Relaxed structures from a DFT study of BH3 adsorbed on Ru(0001), with a quarter layer of O in hcp hollows (2×2)

They can include metastable forms and reference structures, such as a clean host or a free molecule. Learned potentials proposed many of the starting structures, and made any amorphous part.

A slab (BH3O4Ru64), relaxed in r2SCAN+rVV10 with the first 32 atoms held:
72
Lattice="10.788 0 0 -5.394 9.3427 0 0 0 24" pbc="T T F"
Ru 0 1.557 5
Ru 2.697 1.557 5
Ru 5.394 1.557 5
Ru 8.091 1.557 5
Ru -1.349 3.893 5
Ru 1.349 3.893 5
Ru 4.045 3.893 5
Ru 6.743 3.893 5
Ru -2.697 6.229 5
Ru 0 6.229 5
Ru 2.697 6.229 5
Ru 5.394 6.229 5
Ru -4.045 8.564 5
Ru -1.349 8.564 5
Ru 1.349 8.564 5
Ru 4.045 8.564 5
Ru 1.349 0.779 7.126
Ru 4.045 0.779 7.126
Ru 6.743 0.779 7.126
Ru 9.44 0.779 7.126
Ru 0 3.114 7.126
Ru 2.697 3.114 7.126
Ru 5.394 3.114 7.126
Ru 8.091 3.114 7.126
Ru -1.349 5.45 7.126
Ru 1.349 5.45 7.126
Ru 4.045 5.45 7.126
Ru 6.743 5.45 7.126
Ru -2.697 7.786 7.126
Ru 0 7.786 7.126
Ru 2.697 7.786 7.126
Ru 5.394 7.786 7.126
Ru 0.01 1.551 9.209
Ru 5.4 1.552 9.216
Ru -2.692 6.231 9.224
Ru 2.704 6.221 9.214
Ru 2.699 1.527 9.256
Ru 8.099 1.53 9.258
Ru -1.322 3.911 9.27
Ru 1.326 3.905 9.274
Ru 4.071 3.901 9.267
Ru 6.724 3.913 9.262
Ru 0.007 6.203 9.278
Ru 5.394 6.2 9.27
Ru -4.008 8.581 9.253
Ru -1.369 8.584 9.281
Ru 1.375 8.568 9.265
Ru 4.019 8.574 9.259
Ru 6.844 0.731 11.34
Ru 9.355 0.734 11.345
Ru 2.696 3.101 11.327
Ru 8.09 3.117 11.258
Ru 5.421 3.222 11.341
Ru 0.001 7.791 11.274
Ru 5.399 7.8 11.255
Ru -2.711 7.85 11.346
Ru 1.362 0.737 11.4
Ru -0.015 3.207 11.36
Ru -1.262 5.413 11.361
Ru 1.273 5.407 11.364
Ru 4.123 5.406 11.362
Ru 6.661 5.418 11.358
Ru 2.698 7.872 11.354
Ru 4.001 0.738 11.492
O -0.118 1.591 12.518
O 5.564 1.632 12.493
O -2.691 6.224 12.494
O 2.702 6.233 12.492
B 2.591 1.587 12.974
H 2.839 2.922 13.056
H 3.607 0.694 13.154
H 2.069 1.386 14.035

A slab (BH3O4Ru64), relaxed in r2SCAN+rVV10 with the first 32 atoms held:
72
Lattice="10.788 0 0 -5.394 9.3427 0 0 0 24" pbc="T T F"
Ru 0 1.557 5
Ru 2.697 1.557 5
Ru 5.394 1.557 5
Ru 8.091 1.557 5
Ru -1.349 3.893 5
Ru 1.349 3.893 5
Ru 4.045 3.893 5
Ru 6.743 3.893 5
Ru -2.697 6.229 5
Ru 0 6.229 5
Ru 2.697 6.229 5
Ru 5.394 6.229 5
Ru -4.045 8.564 5
Ru -1.349 8.564 5
Ru 1.349 8.564 5
Ru 4.045 8.564 5
Ru 1.349 0.779 7.126
Ru 4.045 0.779 7.126
Ru 6.743 0.779 7.126
Ru 9.44 0.779 7.126
Ru 0 3.114 7.126
Ru 2.697 3.114 7.126
Ru 5.394 3.114 7.126
Ru 8.091 3.114 7.126
Ru -1.349 5.45 7.126
Ru 1.349 5.45 7.126
Ru 4.045 5.45 7.126
Ru 6.743 5.45 7.126
Ru -2.697 7.786 7.126
Ru 0 7.786 7.126
Ru 2.697 7.786 7.126
Ru 5.394 7.786 7.126
Ru 5.396 1.548 9.211
Ru 0.005 1.553 9.222
Ru -2.69 6.235 9.216
Ru 2.7 6.226 9.215
Ru -1.378 8.584 9.249
Ru 2.698 1.522 9.271
Ru 8.102 1.528 9.267
Ru -1.319 3.9 9.273
Ru 1.327 3.908 9.268
Ru 4.072 3.905 9.26
Ru 6.723 3.906 9.264
Ru 0.004 6.194 9.26
Ru 5.396 6.2 9.262
Ru -4.013 8.582 9.255
Ru 1.383 8.577 9.256
Ru 4.02 8.57 9.268
Ru 2.707 3.118 11.281
Ru 8.092 3.113 11.261
Ru -0.001 7.785 11.311
Ru 5.417 7.787 11.258
Ru 1.398 0.723 11.379
Ru 6.843 0.745 11.353
Ru 9.367 0.725 11.355
Ru 0.009 3.201 11.361
Ru 5.405 3.204 11.353
Ru -1.27 5.388 11.359
Ru 1.277 5.402 11.359
Ru 4.13 5.397 11.355
Ru 6.665 5.405 11.352
Ru -2.715 7.819 11.412
Ru 2.698 7.868 11.36
Ru 4.027 0.769 11.47
H 2.761 1.615 12.441
O -0.038 1.558 12.498
O 5.536 1.633 12.54
O -2.717 6.123 12.527
O 2.712 6.217 12.485
B -1.254 8.495 12.885
H -0.061 7.801 13.017
H -1.583 8.59 14.03

A slab (BH3O4Ru64), relaxed in r2SCAN+rVV10 with the first 32 atoms held:
72
Lattice="10.788 0 0 -5.394 9.3427 0 0 0 24" pbc="T T F"
Ru 0 1.557 5
Ru 2.697 1.557 5
Ru 5.394 1.557 5
Ru 8.091 1.557 5
Ru -1.349 3.893 5
Ru 1.349 3.893 5
Ru 4.045 3.893 5
Ru 6.743 3.893 5
Ru -2.697 6.229 5
Ru 0 6.229 5
Ru 2.697 6.229 5
Ru 5.394 6.229 5
Ru -4.045 8.564 5
Ru -1.349 8.564 5
Ru 1.349 8.564 5
Ru 4.045 8.564 5
Ru 1.349 0.779 7.126
Ru 4.045 0.779 7.126
Ru 6.743 0.779 7.126
Ru 9.44 0.779 7.126
Ru 0 3.114 7.126
Ru 2.697 3.114 7.126
Ru 5.394 3.114 7.126
Ru 8.091 3.114 7.126
Ru -1.349 5.45 7.126
Ru 1.349 5.45 7.126
Ru 4.045 5.45 7.126
Ru 6.743 5.45 7.126
Ru -2.697 7.786 7.126
Ru 0 7.786 7.126
Ru 2.697 7.786 7.126
Ru 5.394 7.786 7.126
Ru 2.708 1.532 9.242
Ru 5.391 1.548 9.215
Ru 0.011 1.552 9.249
Ru -1.348 3.906 9.241
Ru 1.337 3.918 9.235
Ru -2.679 6.232 9.223
Ru 2.701 6.222 9.212
Ru -4.023 8.545 9.239
Ru 8.096 1.541 9.254
Ru 4.07 3.898 9.263
Ru 6.728 3.893 9.277
Ru 0.004 6.195 9.283
Ru 5.39 6.207 9.279
Ru -1.373 8.582 9.262
Ru 1.376 8.574 9.271
Ru 4.034 8.574 9.255
Ru 1.377 0.722 11.322
Ru 9.395 0.768 11.291
Ru -0.015 3.15 11.345
Ru 2.672 3.12 11.308
Ru 8.126 3.091 11.27
Ru -0.001 7.809 11.287
Ru 5.391 7.818 11.266
Ru -2.69 7.865 11.347
Ru 3.987 0.726 11.351
Ru 6.836 0.729 11.356
Ru 5.4 3.2 11.363
Ru -1.289 5.409 11.384
Ru 4.137 5.4 11.365
Ru 6.663 5.404 11.356
Ru 1.311 5.452 11.379
Ru 2.706 7.879 11.352
H 0.026 6.289 12.418
O 5.412 1.545 12.479
O -2.745 6.232 12.49
O 2.773 6.251 12.504
B 1.349 2.311 12.925
H 0.186 3.061 13.077
H 2.493 3.076 13.052
O 1.349 1.087 13.409

A slab (BH3O4Ru64), relaxed in rev-vdW-DF2 with the first 32 atoms held:
72
Lattice="10.8452 0 0 -5.4226 9.3922 0 0 0 24.1272" pbc="T T F"
Ru 0 1.565 5.027
Ru 2.711 1.565 5.027
Ru 5.423 1.565 5.027
Ru 8.134 1.565 5.027
Ru -1.356 3.914 5.027
Ru 1.356 3.914 5.027
Ru 4.066 3.914 5.027
Ru 6.779 3.914 5.027
Ru -2.711 6.262 5.027
Ru 0 6.262 5.027
Ru 2.711 6.262 5.027
Ru 5.423 6.262 5.027
Ru -4.066 8.609 5.027
Ru -1.356 8.609 5.027
Ru 1.356 8.609 5.027
Ru 4.066 8.609 5.027
Ru 1.356 0.783 7.164
Ru 4.066 0.783 7.164
Ru 6.779 0.783 7.164
Ru 9.49 0.783 7.164
Ru 0 3.131 7.164
Ru 2.711 3.131 7.164
Ru 5.423 3.131 7.164
Ru 8.134 3.131 7.164
Ru -1.356 5.479 7.164
Ru 1.356 5.479 7.164
Ru 4.066 5.479 7.164
Ru 6.779 5.479 7.164
Ru -2.711 7.827 7.164
Ru 0 7.827 7.164
Ru 2.711 7.827 7.164
Ru 5.423 7.827 7.164
Ru 2.709 1.541 9.328
Ru 8.129 1.539 9.312
Ru 0.009 1.562 9.269
Ru 5.423 1.557 9.272
Ru -1.333 3.924 9.306
Ru 1.34 3.928 9.309
Ru 4.088 3.924 9.327
Ru 6.752 3.923 9.315
Ru 0.007 6.237 9.307
Ru 5.426 6.237 9.325
Ru -2.705 6.259 9.258
Ru 2.721 6.26 9.264
Ru -4.037 8.619 9.303
Ru -1.387 8.629 9.301
Ru 1.385 8.616 9.318
Ru 4.045 8.623 9.312
Ru 2.705 3.131 11.337
Ru 8.133 3.13 11.32
Ru -0.012 7.825 11.319
Ru 4.018 0.743 11.407
Ru 6.852 0.727 11.418
Ru 9.386 0.752 11.401
Ru -0.009 3.233 11.398
Ru 5.41 3.211 11.42
Ru -1.27 5.427 11.405
Ru 1.28 5.438 11.413
Ru 4.148 5.43 11.424
Ru 6.707 5.418 11.418
Ru 5.436 7.833 11.386
Ru 2.71 7.907 11.419
Ru 1.421 0.761 11.538
Ru -2.684 7.852 11.456
O 5.431 1.561 12.565
O -0.144 1.665 12.56
O -2.677 6.136 12.581
O 2.712 6.253 12.557
B -4.024 8.497 13.044
H 5.54 8.05 13.129
H 1.631 0.427 13.229
H -3.583 8.139 14.109

A slab (BH3O4Ru64), relaxed in vdW-DF2 with the first 32 atoms held:
72
Lattice="11.1785 0 0 -5.5893 9.6809 0 0 0 24.8688" pbc="T T F"
Ru 0 1.613 5.181
Ru 2.795 1.613 5.181
Ru 5.589 1.613 5.181
Ru 8.384 1.613 5.181
Ru -1.398 4.034 5.181
Ru 1.398 4.034 5.181
Ru 4.191 4.034 5.181
Ru 6.987 4.034 5.181
Ru -2.795 6.455 5.181
Ru 0 6.455 5.181
Ru 2.795 6.455 5.181
Ru 5.589 6.455 5.181
Ru -4.191 8.874 5.181
Ru -1.398 8.874 5.181
Ru 1.398 8.874 5.181
Ru 4.191 8.874 5.181
Ru 1.398 0.807 7.384
Ru 4.191 0.807 7.384
Ru 6.987 0.807 7.384
Ru 9.782 0.807 7.384
Ru 0 3.227 7.384
Ru 2.795 3.227 7.384
Ru 5.589 3.227 7.384
Ru 8.384 3.227 7.384
Ru -1.398 5.647 7.384
Ru 1.398 5.647 7.384
Ru 4.191 5.647 7.384
Ru 6.987 5.647 7.384
Ru -2.795 8.068 7.384
Ru 0 8.068 7.384
Ru 2.795 8.068 7.384
Ru 5.589 8.068 7.384
Ru 5.587 1.603 9.547
Ru -2.789 6.454 9.537
Ru 2.804 6.453 9.54
Ru 0.012 1.609 9.55
Ru 2.789 1.584 9.619
Ru 8.378 1.582 9.598
Ru -1.37 4.047 9.591
Ru 4.215 4.047 9.617
Ru 6.954 4.047 9.6
Ru 1.377 4.053 9.597
Ru 0.007 6.424 9.596
Ru 5.591 6.429 9.621
Ru -4.157 8.884 9.595
Ru -1.436 8.897 9.588
Ru 1.431 8.883 9.608
Ru 4.168 8.888 9.605
Ru 2.784 3.224 11.678
Ru 8.38 3.226 11.654
Ru -0.01 3.351 11.748
Ru -0.016 8.066 11.657
Ru 5.611 8.074 11.739
Ru 7.073 0.741 11.772
Ru 4.124 0.757 11.76
Ru 9.659 0.772 11.751
Ru 5.575 3.321 11.772
Ru -1.295 5.586 11.754
Ru 1.31 5.601 11.767
Ru 4.285 5.588 11.781
Ru 6.899 5.57 11.769
Ru -2.772 8.116 11.819
Ru 2.794 8.163 11.773
Ru 1.487 0.77 11.905
O 5.593 1.606 12.903
O -0.153 1.725 12.891
O -2.76 6.315 12.911
O 2.8 6.449 12.9
H 5.794 8.3 13.549
B -4.162 8.755 13.5
H 1.525 0.343 13.683
H -3.592 8.299 14.44

A slab (BH3O4Ru64), relaxed in RPBE with the first 32 atoms held:
72
Lattice="10.939 0 0 -5.4695 9.4735 0 0 0 24.336" pbc="T T F"
Ru 0 1.579 5.07
Ru 2.735 1.579 5.07
Ru 5.47 1.579 5.07
Ru 8.204 1.579 5.07
Ru -1.368 3.947 5.07
Ru 1.368 3.947 5.07
Ru 4.102 3.947 5.07
Ru 6.837 3.947 5.07
Ru -2.735 6.316 5.07
Ru 0 6.316 5.07
Ru 2.735 6.316 5.07
Ru 5.469 6.316 5.07
Ru -4.102 8.684 5.07
Ru -1.368 8.684 5.07
Ru 1.368 8.684 5.07
Ru 4.102 8.684 5.07
Ru 1.368 0.79 7.226
Ru 4.102 0.79 7.226
Ru 6.837 0.79 7.226
Ru 9.572 0.79 7.226
Ru 0 3.158 7.226
Ru 2.735 3.158 7.226
Ru 5.469 3.158 7.226
Ru 8.204 3.158 7.226
Ru -1.368 5.526 7.226
Ru 1.368 5.526 7.226
Ru 4.102 5.526 7.226
Ru 6.837 5.526 7.226
Ru -2.735 7.895 7.226
Ru 0 7.895 7.226
Ru 2.735 7.895 7.226
Ru 5.47 7.895 7.226
Ru 0.008 1.576 9.344
Ru 5.469 1.57 9.349
Ru -2.729 6.314 9.334
Ru 2.745 6.315 9.34
Ru 8.2 1.55 9.394
Ru 2.732 1.551 9.411
Ru -1.342 3.959 9.387
Ru 1.349 3.964 9.392
Ru 4.125 3.959 9.41
Ru 6.808 3.958 9.397
Ru 0.007 6.288 9.389
Ru 5.473 6.29 9.409
Ru -4.069 8.694 9.385
Ru -1.402 8.706 9.383
Ru 1.4 8.691 9.401
Ru 4.079 8.698 9.395
Ru 2.728 3.158 11.429
Ru 8.202 3.157 11.41
Ru -0.013 7.892 11.409
Ru 4.053 0.749 11.505
Ru 6.911 0.733 11.515
Ru 9.466 0.76 11.499
Ru 5.457 3.24 11.517
Ru -0.011 3.263 11.495
Ru -1.281 5.473 11.501
Ru 1.289 5.484 11.509
Ru 4.184 5.477 11.523
Ru 6.763 5.463 11.517
Ru 5.487 7.903 11.484
Ru 2.735 7.976 11.518
Ru 1.432 0.766 11.647
Ru -2.709 7.919 11.559
O 5.478 1.575 12.673
O -0.153 1.689 12.67
O -2.696 6.182 12.69
O 2.733 6.306 12.664
B -4.063 8.572 13.149
H 5.594 8.125 13.229
H 1.645 0.427 13.332
H -3.64 8.229 14.228

A slab (BH3O4Ru64), relaxed in rev-vdW-DF2 with the first 32 atoms held:
72
Lattice="10.8452 0 0 -5.4226 9.3922 0 0 0 24.1272" pbc="T T F"
Ru 0 1.565 5.027
Ru 2.711 1.565 5.027
Ru 5.423 1.565 5.027
Ru 8.134 1.565 5.027
Ru -1.356 3.914 5.027
Ru 1.356 3.914 5.027
Ru 4.066 3.914 5.027
Ru 6.779 3.914 5.027
Ru -2.711 6.262 5.027
Ru 0 6.262 5.027
Ru 2.711 6.262 5.027
Ru 5.423 6.262 5.027
Ru -4.066 8.609 5.027
Ru -1.356 8.609 5.027
Ru 1.356 8.609 5.027
Ru 4.066 8.609 5.027
Ru 1.356 0.783 7.164
Ru 4.066 0.783 7.164
Ru 6.779 0.783 7.164
Ru 9.49 0.783 7.164
Ru 0 3.131 7.164
Ru 2.711 3.131 7.164
Ru 5.423 3.131 7.164
Ru 8.134 3.131 7.164
Ru -1.356 5.479 7.164
Ru 1.356 5.479 7.164
Ru 4.066 5.479 7.164
Ru 6.779 5.479 7.164
Ru -2.711 7.827 7.164
Ru 0 7.827 7.164
Ru 2.711 7.827 7.164
Ru 5.423 7.827 7.164
Ru 2.721 1.543 9.292
Ru 0.011 1.561 9.299
Ru 5.421 1.556 9.265
Ru 8.138 1.551 9.301
Ru -1.358 3.926 9.289
Ru 1.346 3.938 9.285
Ru 4.09 3.918 9.311
Ru 6.764 3.913 9.324
Ru 0.003 6.229 9.328
Ru 5.418 6.242 9.326
Ru -2.694 6.264 9.272
Ru 2.715 6.255 9.262
Ru -4.047 8.591 9.288
Ru -1.38 8.627 9.309
Ru 1.38 8.619 9.317
Ru 4.057 8.619 9.301
Ru 8.169 3.106 11.333
Ru -0.002 7.849 11.348
Ru 5.418 7.86 11.328
Ru 1.382 0.726 11.385
Ru 4.011 0.731 11.41
Ru 6.869 0.734 11.415
Ru 9.446 0.773 11.352
Ru 2.686 3.136 11.368
Ru -0.018 3.166 11.399
Ru 5.428 3.215 11.422
Ru -1.299 5.438 11.443
Ru 4.157 5.43 11.424
Ru 6.7 5.435 11.416
Ru 1.321 5.482 11.437
Ru -2.704 7.904 11.407
Ru 2.719 7.917 11.412
O 5.44 1.556 12.546
H 0.025 6.321 12.484
O -2.76 6.265 12.559
O 2.788 6.283 12.573
B 1.35 2.323 12.997
H 2.49 3.086 13.13
H 0.198 3.073 13.153
O 1.351 1.086 13.473

A slab (BH3O4Ru64), relaxed in vdW-DF2 with the first 32 atoms held:
72
Lattice="11.1785 0 0 -5.5893 9.6809 0 0 0 24.8688" pbc="T T F"
Ru 0 1.613 5.181
Ru 2.795 1.613 5.181
Ru 5.589 1.613 5.181
Ru 8.384 1.613 5.181
Ru -1.398 4.034 5.181
Ru 1.398 4.034 5.181
Ru 4.191 4.034 5.181
Ru 6.987 4.034 5.181
Ru -2.795 6.455 5.181
Ru 0 6.455 5.181
Ru 2.795 6.455 5.181
Ru 5.589 6.455 5.181
Ru -4.191 8.874 5.181
Ru -1.398 8.874 5.181
Ru 1.398 8.874 5.181
Ru 4.191 8.874 5.181
Ru 1.398 0.807 7.384
Ru 4.191 0.807 7.384
Ru 6.987 0.807 7.384
Ru 9.782 0.807 7.384
Ru 0 3.227 7.384
Ru 2.795 3.227 7.384
Ru 5.589 3.227 7.384
Ru 8.384 3.227 7.384
Ru -1.398 5.647 7.384
Ru 1.398 5.647 7.384
Ru 4.191 5.647 7.384
Ru 6.987 5.647 7.384
Ru -2.795 8.068 7.384
Ru 0 8.068 7.384
Ru 2.795 8.068 7.384
Ru 5.589 8.068 7.384
Ru 5.588 1.604 9.539
Ru 2.799 6.447 9.537
Ru -2.776 6.456 9.548
Ru 0.014 1.611 9.59
Ru 2.804 1.59 9.581
Ru 8.386 1.598 9.586
Ru -1.395 4.048 9.579
Ru 4.216 4.039 9.61
Ru 6.97 4.036 9.613
Ru 1.386 4.061 9.573
Ru 0.003 6.417 9.616
Ru 5.584 6.431 9.616
Ru -4.17 8.857 9.575
Ru -1.427 8.896 9.596
Ru 1.428 8.888 9.608
Ru 4.179 8.884 9.584
Ru 1.433 0.744 11.735
Ru 9.73 0.795 11.693
Ru 2.763 3.234 11.713
Ru 8.426 3.201 11.673
Ru -0.002 8.097 11.693
Ru 5.583 8.108 11.668
Ru 4.123 0.744 11.76
Ru 7.098 0.749 11.772
Ru -0.018 3.275 11.752
Ru 5.597 3.326 11.777
Ru -1.326 5.592 11.799
Ru 1.349 5.644 11.788
Ru 4.3 5.59 11.781
Ru 6.896 5.596 11.769
Ru -2.791 8.163 11.758
Ru 2.808 8.178 11.767
H 0.033 6.553 12.816
O 5.607 1.599 12.882
O -2.841 6.459 12.894
O 2.876 6.475 12.91
B 1.385 2.403 13.47
H 2.479 3.134 13.54
H 0.29 3.133 13.567
O 1.381 1.144 13.871

A slab (BH3O4Ru64), relaxed in RPBE with the first 32 atoms held:
72
Lattice="10.939 0 0 -5.4695 9.4735 0 0 0 24.336" pbc="T T F"
Ru 0 1.579 5.07
Ru 2.735 1.579 5.07
Ru 5.47 1.579 5.07
Ru 8.204 1.579 5.07
Ru -1.368 3.947 5.07
Ru 1.368 3.947 5.07
Ru 4.102 3.947 5.07
Ru 6.837 3.947 5.07
Ru -2.735 6.316 5.07
Ru 0 6.316 5.07
Ru 2.735 6.316 5.07
Ru 5.469 6.316 5.07
Ru -4.102 8.684 5.07
Ru -1.368 8.684 5.07
Ru 1.368 8.684 5.07
Ru 4.102 8.684 5.07
Ru 1.368 0.79 7.226
Ru 4.102 0.79 7.226
Ru 6.837 0.79 7.226
Ru 9.572 0.79 7.226
Ru 0 3.158 7.226
Ru 2.735 3.158 7.226
Ru 5.469 3.158 7.226
Ru 8.204 3.158 7.226
Ru -1.368 5.526 7.226
Ru 1.368 5.526 7.226
Ru 4.102 5.526 7.226
Ru 6.837 5.526 7.226
Ru -2.735 7.895 7.226
Ru 0 7.895 7.226
Ru 2.735 7.895 7.226
Ru 5.47 7.895 7.226
Ru 5.467 1.57 9.34
Ru -2.717 6.319 9.348
Ru 2.739 6.309 9.337
Ru 0.012 1.574 9.38
Ru 2.745 1.554 9.374
Ru 8.208 1.563 9.382
Ru 6.822 3.948 9.407
Ru -1.367 3.961 9.37
Ru 1.356 3.974 9.364
Ru 4.126 3.952 9.396
Ru 0.004 6.282 9.41
Ru 5.465 6.295 9.409
Ru -4.079 8.667 9.371
Ru -1.393 8.703 9.391
Ru 1.395 8.694 9.399
Ru 4.09 8.694 9.383
Ru 9.523 0.778 11.445
Ru 8.242 3.133 11.424
Ru -0.001 7.917 11.441
Ru 5.465 7.931 11.419
Ru 1.399 0.732 11.488
Ru 4.05 0.737 11.507
Ru 6.929 0.74 11.511
Ru -0.014 3.197 11.498
Ru 2.703 3.162 11.464
Ru 5.475 3.244 11.521
Ru -1.311 5.487 11.541
Ru 1.333 5.532 11.537
Ru 4.193 5.477 11.523
Ru 6.757 5.481 11.514
Ru -2.727 7.972 11.503
Ru 2.744 7.988 11.508
H 0.024 6.372 12.561
O 5.491 1.568 12.653
O -2.788 6.318 12.667
O 2.817 6.342 12.681
B 1.357 2.34 13.099
H 0.204 3.103 13.248
H 2.499 3.111 13.223
O 1.356 1.117 13.619

A slab (O4Ru64), relaxed in r2SCAN+rVV10 with the first 32 atoms held:
68
Lattice="10.788 0 0 -5.394 9.3427 0 0 0 24" pbc="T T F"
Ru 0 1.557 5
Ru 2.697 1.557 5
Ru 5.394 1.557 5
Ru 8.091 1.557 5
Ru -1.349 3.893 5
Ru 1.349 3.893 5
Ru 4.045 3.893 5
Ru 6.743 3.893 5
Ru -2.697 6.229 5
Ru 0 6.229 5
Ru 2.697 6.229 5
Ru 5.394 6.229 5
Ru -4.045 8.564 5
Ru -1.349 8.564 5
Ru 1.349 8.564 5
Ru 4.045 8.564 5
Ru 1.349 0.779 7.126
Ru 4.045 0.779 7.126
Ru 6.743 0.779 7.126
Ru 9.44 0.779 7.126
Ru 0 3.114 7.126
Ru 2.697 3.114 7.126
Ru 5.394 3.114 7.126
Ru 8.091 3.114 7.126
Ru -1.349 5.45 7.126
Ru 1.349 5.45 7.126
Ru 4.045 5.45 7.126
Ru 6.743 5.45 7.126
Ru -2.697 7.786 7.126
Ru 0 7.786 7.126
Ru 2.697 7.786 7.126
Ru 5.394 7.786 7.126
Ru 2.707 1.534 9.249
Ru 5.397 1.552 9.215
Ru -1.343 3.905 9.241
Ru 1.333 3.906 9.249
Ru -2.683 6.23 9.214
Ru 2.704 6.222 9.216
Ru -4.026 8.556 9.239
Ru 8.095 1.544 9.26
Ru 0.008 1.553 9.253
Ru 4.066 3.904 9.264
Ru 6.726 3.896 9.274
Ru -0.002 6.192 9.276
Ru 5.392 6.209 9.278
Ru -1.381 8.574 9.27
Ru 1.372 8.573 9.27
Ru 4.036 8.568 9.257
Ru 9.389 0.75 11.301
Ru 2.624 3.063 11.309
Ru 8.142 3.085 11.272
Ru -0.007 7.782 11.269
Ru 5.397 7.84 11.271
Ru 4.013 0.724 11.356
Ru 6.832 0.731 11.356
Ru 1.391 0.784 11.383
Ru 0.023 3.128 11.386
Ru 5.389 3.2 11.363
Ru -1.241 5.381 11.363
Ru 4.126 5.403 11.368
Ru 6.669 5.404 11.357
Ru 1.289 5.454 11.359
Ru -2.702 7.9 11.361
Ru 2.7 7.876 11.354
O 5.421 1.553 12.49
O -2.681 6.229 12.453
O 2.72 6.244 12.495
O 1.333 2.328 12.697
